Relaxed point defects in GeSb4Te7 (P-3m1)

Each is one defect in a periodic cell, named by the atoms that it adds and removes. Nearby atoms may have rearranged, and its site needn't be the most stable one. Unless it was free, the lattice is the bulk crystal's, which may come from another functional.

One interstitial Co atom (CoGe7Sb28Te49, charge +1, atomic moments summing to 1.9 μB), relaxed in r2SCAN+rVV10:
85
Lattice="-8.5407 -7.3964 0 2.1352 -11.0947 0 -2.1352 -3.6982 24.0549" pbc="T T T"
Ge -4.24 -14.826 0.016
Ge -2.145 -11.14 0.012
Ge -8.49 -7.438 0.025
Ge -4.243 -7.429 0.015
Ge 0.052 -7.376 0.024
Ge -2.108 -3.722 0.019
Ge -6.368 -11.117 0.061
Te -6.39 -13.566 1.719
Te -2.128 -13.551 1.697
Te -4.25 -9.883 1.725
Te -6.393 -6.178 1.694
Te -2.112 -6.166 1.696
Te 0.024 -2.454 1.727
Te 0.016 -9.859 1.75
Sb -6.385 -16.099 3.697
Sb -4.214 -12.305 3.714
Sb -0.024 -12.337 3.697
Sb -6.434 -8.655 3.703
Sb -2.081 -8.618 3.692
Sb -4.251 -4.954 3.686
Sb 0.042 -5.002 3.684
Te -6.436 -18.502 5.415
Te -4.251 -14.791 5.443
Te -6.418 -11.094 5.402
Te -2.139 -11.065 5.419
Te -4.282 -7.356 5.443
Te 0.01 -7.404 5.412
Te -2.164 -3.71 5.438
Co -4.299 -4.899 6.82
Te -4.243 -17.196 8.295
Te -2.137 -13.58 8.289
Te -6.45 -13.516 8.306
Te -4.28 -9.853 8.3
Te -8.529 -9.812 8.295
Te -0.008 -9.819 8.319
Te -2.197 -6.101 8.289
Sb -6.457 -15.928 10.032
Sb -4.339 -12.309 10.01
Sb 0.012 -12.274 10.011
Sb -8.588 -12.227 10.012
Sb -6.396 -8.584 10.006
Sb -2.199 -8.607 10.009
Sb -4.307 -4.874 10.09
Te -6.436 -11.051 11.937
Te -6.434 -18.458 11.971
Te -4.313 -14.748 12.008
Te -2.173 -11.052 11.97
Te -4.3 -7.367 12.007
Te -0.037 -7.345 11.976
Te -2.163 -3.643 12.009
Sb -0.037 -9.828 13.917
Sb -4.304 -17.227 13.975
Sb -6.457 -13.537 13.98
Sb -2.177 -13.515 13.979
Sb -8.579 -9.813 13.982
Sb -4.291 -9.828 13.972
Sb -2.178 -6.117 13.981
Te -2.185 -8.597 15.648
Te -6.47 -15.982 15.653
Te -2.2 -15.972 15.675
Te -8.598 -12.279 15.676
Te -4.327 -12.283 15.674
Te -0.042 -12.272 15.659
Te -6.443 -8.583 15.671
Te -6.349 -18.512 18.725
Te -8.494 -14.817 18.732
Te -4.216 -14.814 18.733
Te -6.352 -11.109 18.732
Te -2.078 -11.12 18.727
Te -4.214 -7.413 18.732
Te -2.079 -3.715 18.727
Sb -8.514 -17.288 20.406
Sb -4.232 -17.27 20.421
Sb -6.365 -13.572 20.419
Sb -2.105 -13.579 20.428
Sb -8.508 -9.877 20.414
Sb -4.227 -9.88 20.425
Sb -2.099 -6.173 20.41
Te -8.509 -19.738 22.427
Te -6.377 -16.036 22.432
Te -2.108 -16.039 22.427
Te -8.509 -12.341 22.431
Te -4.238 -12.34 22.416
Te -6.361 -8.648 22.434
Te -2.101 -8.634 22.428

One interstitial Co atom (CoGe7Sb28Te49, charge -1), relaxed in r2SCAN+rVV10:
85
Lattice="-8.5407 -7.3964 0 2.1352 -11.0947 0 -2.1352 -3.6982 24.0549" pbc="T T T"
Ge -2.147 -11.106 0.018
Ge -4.212 -7.429 0.011
Ge -0.009 -7.406 0.009
Ge -2.127 -3.709 0.009
Te -6.402 -6.17 1.507
Te -2.117 -13.537 1.648
Te -0.037 -9.856 1.642
Te -0.038 -2.475 1.648
Te -6.378 -13.528 1.66
Te -4.241 -9.889 1.655
Te -2.12 -6.185 1.654
Sb -6.487 -16.005 3.613
Sb -6.41 -8.66 3.59
Sb -4.291 -4.94 3.619
Sb -4.291 -12.387 3.724
Sb 0.064 -12.328 3.73
Sb -2.144 -8.621 3.726
Sb -0.012 -4.933 3.821
Co -6.519 -6.164 4.009
Te -6.359 -18.403 5.438
Te -4.3 -14.901 5.406
Te -2.141 -11.084 5.391
Te -4.387 -7.348 5.355
Te -6.387 -11.203 5.456
Te -0.19 -7.343 5.484
Te -2.071 -3.604 5.455
Te -4.246 -17.263 8.395
Te -6.392 -13.578 8.35
Te -2.119 -13.565 8.352
Te -8.507 -9.854 8.356
Te -4.25 -9.855 8.352
Te 0.02 -9.855 8.356
Te -2.145 -6.148 8.361
Sb -6.413 -16.006 10.074
Sb -8.548 -12.315 10.064
Sb -4.27 -12.316 10.058
Sb -0.001 -12.309 10.06
Sb -6.415 -8.626 10.08
Sb -2.145 -8.616 10.07
Sb -4.27 -4.915 10.084
Te -6.414 -18.493 12.039
Te -4.278 -14.782 12.042
Te -6.412 -11.098 12.044
Te -2.139 -11.087 12.029
Te -4.272 -7.387 12.05
Te -0.006 -7.39 12.043
Te -2.133 -3.69 12.039
Sb -4.276 -17.259 14.013
Sb -6.415 -13.568 14.017
Sb -2.139 -13.565 14.008
Sb -8.542 -9.864 14.006
Sb -4.281 -9.87 14.012
Sb -0.009 -9.865 14.023
Sb -2.137 -6.165 14.008
Te -6.432 -16.017 15.73
Te -2.162 -16.011 15.722
Te -8.559 -12.312 15.726
Te -4.295 -12.32 15.722
Te -0.023 -12.318 15.722
Te -6.432 -8.619 15.72
Te -2.164 -8.618 15.722
Te -6.374 -18.505 18.669
Te -8.497 -14.808 18.677
Te -4.225 -14.81 18.673
Te -6.353 -11.108 18.683
Te -2.092 -11.122 18.674
Te -4.233 -7.418 18.678
Te -2.082 -3.714 18.68
Sb -8.534 -17.265 20.392
Sb -4.262 -17.275 20.351
Sb -6.395 -13.563 20.357
Sb -2.101 -13.557 20.379
Sb -8.519 -9.861 20.399
Sb -4.258 -9.87 20.402
Sb -2.132 -6.158 20.4
Te -2.14 -16.066 22.338
Te -8.51 -19.729 22.369
Te -6.393 -16.013 22.353
Te -8.537 -12.329 22.365
Te -4.215 -12.339 22.356
Te -6.388 -8.649 22.361
Te -2.107 -8.632 22.367
Ge -6.392 -18.428 24.047
Ge -8.508 -14.802 24.034
Ge -2.202 -3.759 24.032

One interstitial Co atom (CoGe7Sb28Te49, atomic moments summing to 1.1 μB), loosely relaxed in r2SCAN+rVV10:
85
Lattice="-8.5407 -7.3964 0 2.1352 -11.0947 0 -2.1352 -3.6982 24.0549" pbc="T T T"
Ge -4.271 -14.712 0.004
Ge -4.221 -7.421 0.014
Te -6.392 -6.16 1.488
Te -0.017 -9.848 1.647
Te -6.381 -13.54 1.661
Te -2.131 -13.545 1.66
Te -4.266 -9.873 1.681
Te -2.111 -6.176 1.661
Te -0.006 -2.451 1.67
Sb -6.537 -16.026 3.603
Sb -6.398 -8.849 3.599
Sb -4.281 -4.988 3.635
Sb -4.27 -12.441 3.668
Sb 0.059 -12.34 3.738
Sb -2.158 -8.654 3.721
Sb -0.057 -4.963 3.807
Co -6.562 -6.27 3.974
Te -4.301 -14.902 5.397
Te -6.396 -11.166 5.438
Te -2.139 -11.098 5.387
Te -4.377 -7.372 5.378
Te -6.389 -18.418 5.456
Te -0.175 -7.342 5.492
Te -2.089 -3.616 5.454
Te -4.242 -17.253 8.379
Te -6.387 -13.553 8.352
Te -2.118 -13.554 8.363
Te -8.502 -9.847 8.368
Te -4.244 -9.846 8.368
Te 0.021 -9.844 8.371
Te -2.135 -6.139 8.372
Sb -6.407 -16.013 10.073
Sb -8.545 -12.306 10.064
Sb -4.271 -12.311 10.06
Sb -0.006 -12.305 10.072
Sb -6.411 -8.616 10.082
Sb -2.14 -8.604 10.079
Sb -4.273 -4.908 10.087
Te -6.409 -18.476 12.039
Te -8.536 -14.773 12.046
Te -4.276 -14.767 12.047
Te -6.405 -11.084 12.046
Te -2.136 -11.076 12.034
Te -2.126 -3.679 12.043
Te -4.264 -7.375 12.058
Sb -4.274 -17.25 14.013
Sb -6.411 -13.56 14.019
Sb -2.136 -13.563 14.009
Sb -8.539 -9.864 14.015
Sb -4.279 -9.86 14.016
Sb -0.004 -9.859 14.017
Sb -2.135 -6.163 14.009
Te -6.429 -16.006 15.723
Te -2.157 -16.002 15.716
Te -8.557 -12.301 15.724
Te -4.282 -12.309 15.713
Te -0.019 -12.305 15.713
Te -6.425 -8.601 15.718
Te -2.156 -8.604 15.713
Te -6.37 -18.501 18.654
Te -8.494 -14.791 18.675
Te -4.218 -14.793 18.66
Te -6.348 -11.092 18.677
Te -2.093 -11.092 18.676
Te -4.226 -7.398 18.673
Te -2.078 -3.685 18.68
Sb -4.256 -17.259 20.342
Sb -8.536 -17.284 20.374
Sb -6.391 -13.551 20.358
Sb -2.113 -13.547 20.395
Sb -8.542 -9.862 20.379
Sb -4.275 -9.865 20.404
Sb -2.109 -6.166 20.383
Te -8.513 -19.723 22.369
Te -6.39 -15.991 22.377
Te -2.147 -16.04 22.358
Te -8.522 -12.324 22.386
Te -4.218 -12.33 22.368
Te -6.37 -8.621 22.388
Te -2.109 -8.616 22.376
Ge -4.272 -14.86 24.03
Ge -8.546 -14.813 24.022
Ge -2.145 -11.131 24.05
Ge -4.279 -7.465 24.027
Ge -2.196 -3.766 24.039

One interstitial Co atom (CoGe7Sb28Te49, charge +2, atomic moments summing to 1.2 μB), relaxed in r2SCAN+rVV10:
85
Lattice="-8.5407 -7.3964 0 2.1352 -11.0947 0 -2.1352 -3.6982 24.0549" pbc="T T T"
Ge -4.257 -14.812 0.001
Ge -8.513 -7.44 0.007
Ge -2.129 -3.71 -0.002
Ge -6.379 -11.108 0.056
Te -6.396 -13.567 1.706
Te -2.131 -13.559 1.681
Te -4.253 -9.894 1.717
Te 0.015 -9.869 1.744
Te -6.398 -6.184 1.678
Te -2.111 -6.172 1.681
Te 0.021 -2.463 1.715
Sb -4.247 -4.961 3.624
Sb -6.379 -16.1 3.703
Sb -4.216 -12.316 3.719
Sb -0.025 -12.342 3.688
Sb -6.432 -8.654 3.695
Sb -2.093 -8.614 3.691
Sb 0.023 -5.001 3.687
Te -6.433 -18.513 5.41
Te -4.214 -14.822 5.439
Te -6.415 -11.111 5.393
Te -2.134 -11.078 5.412
Te -4.282 -7.357 5.422
Te 0.018 -7.42 5.406
Te -2.188 -3.726 5.421
Co -4.293 -4.917 6.863
Te -4.23 -17.223 8.305
Te -2.131 -13.592 8.298
Te -6.44 -13.539 8.313
Te -4.275 -9.869 8.313
Te -8.524 -9.836 8.307
Te 0 -9.843 8.329
Te -2.199 -6.128 8.296
Sb -6.441 -15.959 10.028
Sb -8.582 -12.257 10.012
Sb -4.322 -12.336 10.012
Sb 0.016 -12.303 10.021
Sb -6.389 -8.618 10.018
Sb -2.186 -8.635 10.015
Sb -4.299 -4.9 10.105
Te -6.425 -18.485 11.985
Te -4.308 -14.775 12.019
Te -6.424 -11.081 11.951
Te -2.166 -11.077 11.981
Te -4.287 -7.399 12.021
Te -0.024 -7.377 11.991
Te -2.147 -3.674 12.024
Sb -0.026 -9.863 13.928
Sb -4.293 -17.259 13.995
Sb -6.452 -13.576 14.008
Sb -2.164 -13.555 13.996
Sb -4.282 -9.865 13.998
Sb -8.568 -9.843 13.999
Sb -2.165 -6.157 14
Te -6.456 -16.018 15.673
Te -2.187 -16.007 15.691
Te -8.59 -12.31 15.694
Te -4.316 -12.32 15.688
Te -0.033 -12.304 15.671
Te -6.432 -8.612 15.691
Te -2.171 -8.633 15.664
Te -6.363 -18.506 18.694
Te -8.508 -14.807 18.704
Te -4.229 -14.802 18.698
Te -6.364 -11.099 18.703
Te -2.095 -11.113 18.696
Te -4.226 -7.399 18.705
Te -2.086 -3.704 18.686
Sb -8.535 -17.274 20.385
Sb -4.253 -17.254 20.394
Sb -6.376 -13.563 20.399
Sb -2.122 -13.563 20.4
Sb -8.517 -9.871 20.381
Sb -4.241 -9.861 20.408
Sb -2.11 -6.154 20.384
Te -8.516 -19.74 22.406
Te -6.386 -16.033 22.411
Te -2.119 -16.036 22.404
Te -8.512 -12.337 22.412
Te -4.245 -12.34 22.394
Te -6.371 -8.648 22.412
Te -2.113 -8.635 22.408
Ge -4.291 -14.816 24.042
Ge -2.069 -11.075 24.045
Ge -6.4 -11.115 24.05

One interstitial Al atom (AlGe7Sb28Te49, charge +3), relaxed in r2SCAN+rVV10:
85
Lattice="-8.5407 -7.3964 0 2.1352 -11.0947 0 -2.1352 -3.6982 24.0549" pbc="T T T"
Te -6.428 -13.558 1.598
Te -2.15 -13.557 1.619
Te -4.308 -9.851 1.628
Te 0.012 -9.856 1.605
Te -6.417 -6.169 1.591
Te -2.156 -6.142 1.607
Te -0.011 -2.465 1.588
Sb -0.197 -12.479 3.448
Sb -1.928 -8.701 3.431
Sb -6.406 -15.97 3.53
Sb -4.308 -12.094 3.465
Sb -6.488 -8.663 3.527
Sb -4.249 -4.964 3.523
Sb -0.018 -4.931 3.675
Te -2.162 -11.068 5.229
Te -6.448 -18.439 5.343
Te -4.304 -14.789 5.336
Te -6.448 -11.052 5.299
Te -4.332 -7.39 5.327
Te -0.017 -7.398 5.283
Te -2.204 -3.704 5.291
Al -6.441 -6.151 6.231
Te -6.389 -13.582 8.444
Te -2.074 -13.561 8.446
Te -8.505 -9.88 8.433
Te -4.257 -9.903 8.447
Te 0.009 -9.844 8.448
Te -2.114 -6.154 8.447
Te -6.352 -6.183 8.775
Sb -4.255 -12.353 10.129
Sb -8.528 -12.334 10.109
Sb 0.028 -12.288 10.12
Sb -2.159 -8.622 10.134
Sb -6.535 -15.951 10.267
Sb -6.407 -8.826 10.256
Sb -4.092 -4.81 10.28
Te -6.395 -18.502 12.146
Te -6.392 -11.153 12.132
Te -2.131 -11.103 12.12
Te -4.266 -7.396 12.142
Te -0.035 -7.378 12.128
Te -2.076 -3.666 12.138
Te -4.267 -14.796 12.156
Sb -4.265 -17.27 14.07
Sb -2.134 -13.563 14.076
Sb -4.24 -9.868 14.064
Sb 0.001 -9.894 14.055
Sb -2.169 -6.156 14.14
Sb -6.403 -13.619 14.159
Sb -8.487 -9.851 14.163
Te -6.437 -16.042 15.806
Te -2.16 -16.017 15.802
Te -8.558 -12.326 15.832
Te -4.271 -12.331 15.792
Te -0.002 -12.311 15.788
Te -6.402 -8.623 15.812
Te -2.153 -8.627 15.783
Te -6.382 -18.502 18.626
Te -8.517 -14.815 18.625
Te -4.245 -14.812 18.59
Te -6.372 -11.11 18.628
Te -2.111 -11.107 18.611
Te -4.232 -7.404 18.624
Te -2.109 -3.699 18.61
Sb -8.54 -17.283 20.298
Sb -4.251 -17.236 20.284
Sb -6.396 -13.573 20.298
Sb -2.161 -13.556 20.268
Sb -8.527 -9.866 20.283
Sb -4.271 -9.845 20.307
Sb -2.098 -6.148 20.291
Te -8.563 -19.738 22.339
Te -6.401 -16.045 22.339
Te -2.136 -16.022 22.34
Te -8.514 -12.342 22.329
Te -4.265 -12.335 22.327
Te -6.408 -8.625 22.323
Te -2.134 -8.617 22.328
Ge -6.558 -18.541 23.925
Ge -8.553 -14.799 23.926
Ge -4.268 -14.797 23.865
Ge -10.594 -11.188 23.926
Ge -2.125 -11.068 23.92
Ge -6.372 -10.956 23.94
Ge -4.251 -7.406 23.913

One interstitial Al atom (AlGe7Sb28Te49, charge +1), relaxed in r2SCAN+rVV10:
85
Lattice="-8.5407 -7.3964 0 2.1352 -11.0947 0 -2.1352 -3.6982 24.0549" pbc="T T T"
Te -6.417 -13.586 1.586
Te -2.154 -13.548 1.559
Te -4.274 -9.881 1.601
Te -0.013 -9.881 1.627
Te -6.429 -6.193 1.564
Te -2.112 -6.195 1.553
Te -0.005 -2.471 1.619
Sb -4.277 -4.983 3.337
Sb -6.448 -16.082 3.598
Sb -4.267 -12.312 3.584
Sb -0.053 -12.328 3.595
Sb -6.495 -8.669 3.575
Sb -2.116 -8.659 3.576
Sb 0.03 -5.005 3.579
Te -6.468 -18.501 5.307
Te -4.237 -14.827 5.274
Te -6.442 -11.108 5.282
Te -2.185 -11.083 5.305
Te -0.018 -7.42 5.303
Te -4.298 -7.333 5.265
Te -2.204 -3.745 5.27
Al -4.283 -4.939 6.854
Te -6.398 -13.557 8.425
Te -4.234 -9.879 8.428
Te 0.023 -9.862 8.446
Te -8.495 -9.848 8.425
Te -4.19 -17.213 8.472
Te -2.106 -13.649 8.475
Te -2.182 -6.136 8.468
Sb -8.499 -12.28 10.128
Sb -6.371 -8.648 10.138
Sb -6.455 -15.979 10.17
Sb -4.298 -12.314 10.151
Sb 0.062 -12.291 10.163
Sb -2.148 -8.658 10.163
Sb -4.277 -4.909 10.403
Te -6.4 -18.498 12.104
Te -8.529 -14.768 12.123
Te -6.398 -11.089 12.087
Te -2.141 -11.092 12.117
Te -4.312 -14.775 12.173
Te -4.258 -7.437 12.162
Te -2.103 -3.678 12.154
Sb -4.256 -17.264 14.105
Sb -6.425 -13.554 14.146
Sb -2.123 -13.566 14.096
Sb 0.008 -9.863 14.057
Sb -8.525 -9.847 14.145
Sb -2.124 -6.167 14.085
Sb -4.254 -9.898 14.155
Te -6.417 -16.022 15.784
Te -2.159 -16.014 15.793
Te -4.268 -12.361 15.84
Te -0.001 -12.304 15.792
Te -6.416 -8.616 15.839
Te -2.14 -8.624 15.786
Te -8.601 -12.298 15.851
Te -6.373 -18.529 18.616
Te -8.514 -14.832 18.628
Te -4.242 -14.827 18.628
Te -6.367 -11.132 18.601
Te -2.097 -11.134 18.634
Te -4.232 -7.419 18.618
Te -2.102 -3.731 18.609
Sb -8.541 -17.296 20.318
Sb -4.268 -17.289 20.307
Sb -6.388 -13.583 20.302
Sb -2.127 -13.582 20.337
Sb -8.534 -9.897 20.288
Sb -4.266 -9.879 20.313
Sb -2.122 -6.179 20.312
Te -8.527 -19.763 22.304
Te -2.134 -16.054 22.306
Te -6.393 -16.04 22.328
Te -8.54 -12.353 22.319
Te -4.26 -12.345 22.308
Te -6.389 -8.66 22.32
Te -2.131 -8.658 22.316
Ge -4.308 -14.786 23.931
Ge -2.093 -11.125 23.93
Ge -4.296 -7.442 23.938
Ge -2.16 -3.781 23.931
Ge -6.414 -18.503 23.977
Ge -8.54 -14.813 23.984
Ge -6.415 -11.134 23.971

One interstitial Al atom (AlGe7Sb28Te49, charge +2, atomic moments summing to 0.5 μB), relaxed in r2SCAN+rVV10:
85
Lattice="-8.5407 -7.3964 0 2.1352 -11.0947 0 -2.1352 -3.6982 24.0549" pbc="T T T"
Te -6.415 -13.582 1.613
Te -2.152 -13.553 1.581
Te -4.277 -9.885 1.623
Te -6.426 -6.189 1.582
Te -2.13 -6.191 1.58
Te -0.007 -2.469 1.631
Te -0.012 -9.875 1.661
Sb -4.277 -4.974 3.35
Sb -6.433 -16.106 3.608
Sb -4.251 -12.294 3.6
Sb -0.068 -12.313 3.595
Sb -6.521 -8.68 3.582
Sb -2.098 -8.637 3.593
Sb 0.032 -5.033 3.584
Te -6.473 -18.515 5.318
Te -4.234 -14.822 5.308
Te -6.445 -11.11 5.291
Te -2.174 -11.067 5.314
Te -0.004 -7.423 5.317
Te -4.312 -7.319 5.287
Te -2.217 -3.74 5.293
Al -4.28 -4.937 6.844
Te -6.411 -13.552 8.409
Te -4.237 -9.892 8.403
Te 0.03 -9.86 8.435
Te -8.489 -9.843 8.408
Te -2.19 -6.136 8.435
Te -2.094 -13.658 8.454
Te -6.314 -6.118 8.45
Sb -8.516 -12.26 10.117
Sb -4.314 -12.332 10.126
Sb -6.351 -8.661 10.121
Sb -2.159 -8.676 10.138
Sb -6.451 -15.953 10.161
Sb 0.091 -12.29 10.151
Sb -4.271 -4.916 10.385
Te -6.398 -11.093 12.046
Te -6.388 -18.499 12.084
Te -8.537 -14.773 12.098
Te -4.296 -14.778 12.141
Te -2.138 -11.093 12.09
Te -4.26 -7.432 12.136
Te -2.108 -3.677 12.139
Sb 0.007 -9.87 14.023
Sb -4.253 -17.266 14.095
Sb -6.426 -13.577 14.127
Sb -2.126 -13.566 14.094
Sb -4.239 -9.891 14.12
Sb -8.53 -9.845 14.12
Sb -2.133 -6.167 14.083
Te -6.423 -16.026 15.77
Te -2.162 -16.015 15.789
Te -8.578 -12.315 15.809
Te -4.28 -12.34 15.809
Te 0.001 -12.306 15.775
Te -6.408 -8.623 15.8
Te -2.135 -8.634 15.767
Te -6.375 -18.526 18.636
Te -8.518 -14.832 18.644
Te -4.244 -14.823 18.64
Te -6.374 -11.126 18.628
Te -2.098 -11.135 18.642
Te -4.234 -7.421 18.643
Te -2.099 -3.732 18.628
Sb -8.552 -17.296 20.326
Sb -4.273 -17.282 20.321
Sb -6.393 -13.586 20.319
Sb -2.135 -13.582 20.34
Sb -8.531 -9.899 20.302
Sb -4.258 -9.874 20.328
Sb -2.12 -6.175 20.326
Te -8.534 -19.756 22.332
Te -2.135 -16.05 22.334
Te -6.399 -16.039 22.339
Te -8.542 -12.351 22.338
Te -4.264 -12.351 22.324
Te -6.386 -8.659 22.332
Te -2.13 -8.653 22.334
Ge -4.324 -14.795 23.936
Ge -2.082 -11.104 23.93
Ge -2.153 -3.783 23.945
Ge -6.411 -18.514 23.97
Ge -8.537 -14.815 24.013
Ge -6.422 -11.132 23.972
Ge -4.3 -7.437 23.951

One interstitial Fe atom (FeGe7Sb28Te49, charge +2, atomic moments summing to 3.7 μB), loosely relaxed in r2SCAN+rVV10:
85
Lattice="-8.5407 -7.3964 0 2.1352 -11.0947 0 -2.1352 -3.6982 24.0549" pbc="T T T"
Ge -6.382 -11.104 0.045
Te -6.394 -13.569 1.692
Te -2.136 -13.535 1.664
Te -4.26 -9.877 1.713
Te 0.007 -9.863 1.729
Te -6.413 -6.191 1.659
Te -2.108 -6.185 1.658
Te 0.005 -2.459 1.706
Sb -4.251 -4.95 3.478
Sb 0.052 -5.018 3.649
Sb -6.423 -16.114 3.658
Sb -4.228 -12.261 3.676
Sb -0.041 -12.295 3.668
Sb -6.485 -8.661 3.67
Sb -2.07 -8.61 3.677
Te -4.296 -7.316 5.347
Te -2.21 -3.734 5.34
Te -6.45 -18.505 5.39
Te -4.214 -14.825 5.359
Te -6.431 -11.095 5.371
Te -2.153 -11.054 5.393
Te 0.016 -7.406 5.386
Fe -4.299 -4.916 6.847
Te -6.441 -13.549 8.32
Te -4.261 -9.888 8.315
Te 0.01 -9.851 8.335
Te -8.506 -9.844 8.32
Te -4.212 -17.215 8.384
Te -2.123 -13.629 8.371
Te -2.21 -6.125 8.362
Sb -4.35 -12.333 10.035
Sb 0.066 -12.29 10.049
Sb -6.372 -8.664 10.049
Sb -6.47 -15.943 10.075
Sb -8.541 -12.247 10.054
Sb -2.181 -8.686 10.055
Sb -4.297 -4.908 10.245
Te -6.413 -18.493 11.992
Te -4.316 -14.765 12.044
Te -6.422 -11.086 11.968
Te -2.158 -11.093 11.995
Te -4.283 -7.415 12.042
Te -0.026 -7.375 12.008
Te -2.128 -3.662 12.05
Sb -0.016 -9.862 13.937
Sb -4.288 -17.259 14.005
Sb -6.451 -13.575 14.027
Sb -2.156 -13.55 14.017
Sb -4.264 -9.872 14.01
Sb -8.56 -9.837 14.022
Sb -2.16 -6.156 14.018
Te -6.456 -16.016 15.7
Te -2.193 -16.007 15.71
Te -8.578 -12.308 15.718
Te -4.317 -12.311 15.719
Te -0.027 -12.299 15.698
Te -6.422 -8.611 15.71
Te -2.163 -8.631 15.693
Te -6.359 -18.51 18.691
Te -8.508 -14.815 18.703
Te -4.236 -14.814 18.692
Te -6.365 -11.11 18.7
Te -2.093 -11.114 18.689
Te -4.215 -7.411 18.708
Te -2.08 -3.718 18.689
Sb -8.534 -17.276 20.377
Sb -4.255 -17.261 20.381
Sb -6.379 -13.564 20.385
Sb -2.118 -13.562 20.376
Sb -8.513 -9.872 20.376
Sb -4.24 -9.862 20.392
Sb -2.106 -6.157 20.384
Te -8.518 -19.742 22.402
Te -6.392 -16.033 22.41
Te -2.127 -16.035 22.409
Te -8.518 -12.343 22.405
Te -4.244 -12.347 22.394
Te -6.373 -8.649 22.4
Te -2.108 -8.634 22.402
Ge -6.386 -18.51 24.033
Ge -4.302 -14.799 24.024
Ge -10.658 -11.147 24.038
Ge -6.399 -11.114 24.032
Ge -2.068 -11.074 24.024
Ge -4.267 -7.405 24.036

One interstitial Fe atom (FeGe7Sb28Te49, charge +4, atomic moments summing to 3.7 μB), relaxed in r2SCAN+rVV10:
85
Lattice="-8.5407 -7.3964 0 2.1352 -11.0947 0 -2.1352 -3.6982 24.0549" pbc="T T T"
Ge -6.383 -11.098 0.054
Te -6.396 -13.563 1.701
Te -2.139 -13.543 1.67
Te -4.262 -9.88 1.718
Te -6.417 -6.184 1.658
Te -2.116 -6.178 1.669
Te 0.008 -2.458 1.715
Te 0.012 -9.866 1.751
Sb -4.237 -4.954 3.481
Sb -6.405 -16.104 3.681
Sb -4.226 -12.269 3.697
Sb -0.04 -12.3 3.674
Sb -6.48 -8.662 3.68
Sb -2.07 -8.613 3.699
Sb 0.055 -5.021 3.661
Te -2.209 -3.757 5.347
Te -6.443 -18.516 5.398
Te -4.214 -14.825 5.388
Te -6.425 -11.104 5.386
Te -2.141 -11.064 5.411
Te 0.023 -7.419 5.403
Te -4.286 -7.325 5.363
Fe -4.307 -4.948 6.856
Te -6.442 -13.544 8.31
Te -4.265 -9.884 8.302
Te 0.01 -9.851 8.328
Te -8.503 -9.834 8.322
Te -2.202 -6.124 8.342
Te -4.208 -17.209 8.388
Te -2.126 -13.625 8.361
Sb -8.539 -12.251 10.046
Sb -4.337 -12.341 10.016
Sb -2.174 -8.682 10.035
Sb -6.471 -15.943 10.077
Sb 0.066 -12.299 10.054
Sb -6.362 -8.675 10.06
Sb -4.299 -4.91 10.246
Te -6.405 -18.496 11.998
Te -4.311 -14.77 12.044
Te -6.418 -11.093 11.964
Te -2.154 -11.089 11.995
Te -4.271 -7.411 12.049
Te -0.024 -7.384 12.007
Te -2.123 -3.674 12.059
Sb -0.012 -9.875 13.933
Sb -4.275 -17.268 14.007
Sb -2.145 -13.56 14.011
Sb -4.259 -9.882 14.018
Sb -8.547 -9.847 14.026
Sb -2.153 -6.171 14.034
Sb -6.454 -13.588 14.053
Te -6.445 -16.038 15.703
Te -2.181 -16.016 15.713
Te -8.569 -12.32 15.733
Te -4.301 -12.321 15.724
Te -0.017 -12.317 15.692
Te -2.154 -8.651 15.7
Te -6.41 -8.618 15.716
Te -6.387 -18.485 18.68
Te -8.523 -14.796 18.676
Te -4.241 -14.784 18.667
Te -6.375 -11.087 18.678
Te -2.107 -11.104 18.671
Te -4.236 -7.393 18.689
Te -2.104 -3.689 18.665
Sb -8.552 -17.263 20.368
Sb -4.267 -17.246 20.369
Sb -6.388 -13.559 20.367
Sb -2.132 -13.557 20.372
Sb -8.527 -9.867 20.359
Sb -4.249 -9.846 20.385
Sb -2.116 -6.143 20.366
Te -8.529 -19.733 22.396
Te -6.394 -16.018 22.404
Te -2.133 -16.031 22.396
Te -8.524 -12.331 22.401
Te -4.255 -12.337 22.387
Te -6.378 -8.637 22.393
Te -2.122 -8.626 22.399
Ge -6.388 -18.506 24.031
Ge -4.302 -14.784 24.022
Ge -10.66 -11.151 24.036
Ge -6.41 -11.112 24.039
Ge -2.061 -11.076 23.999
Ge -4.278 -7.404 24.036
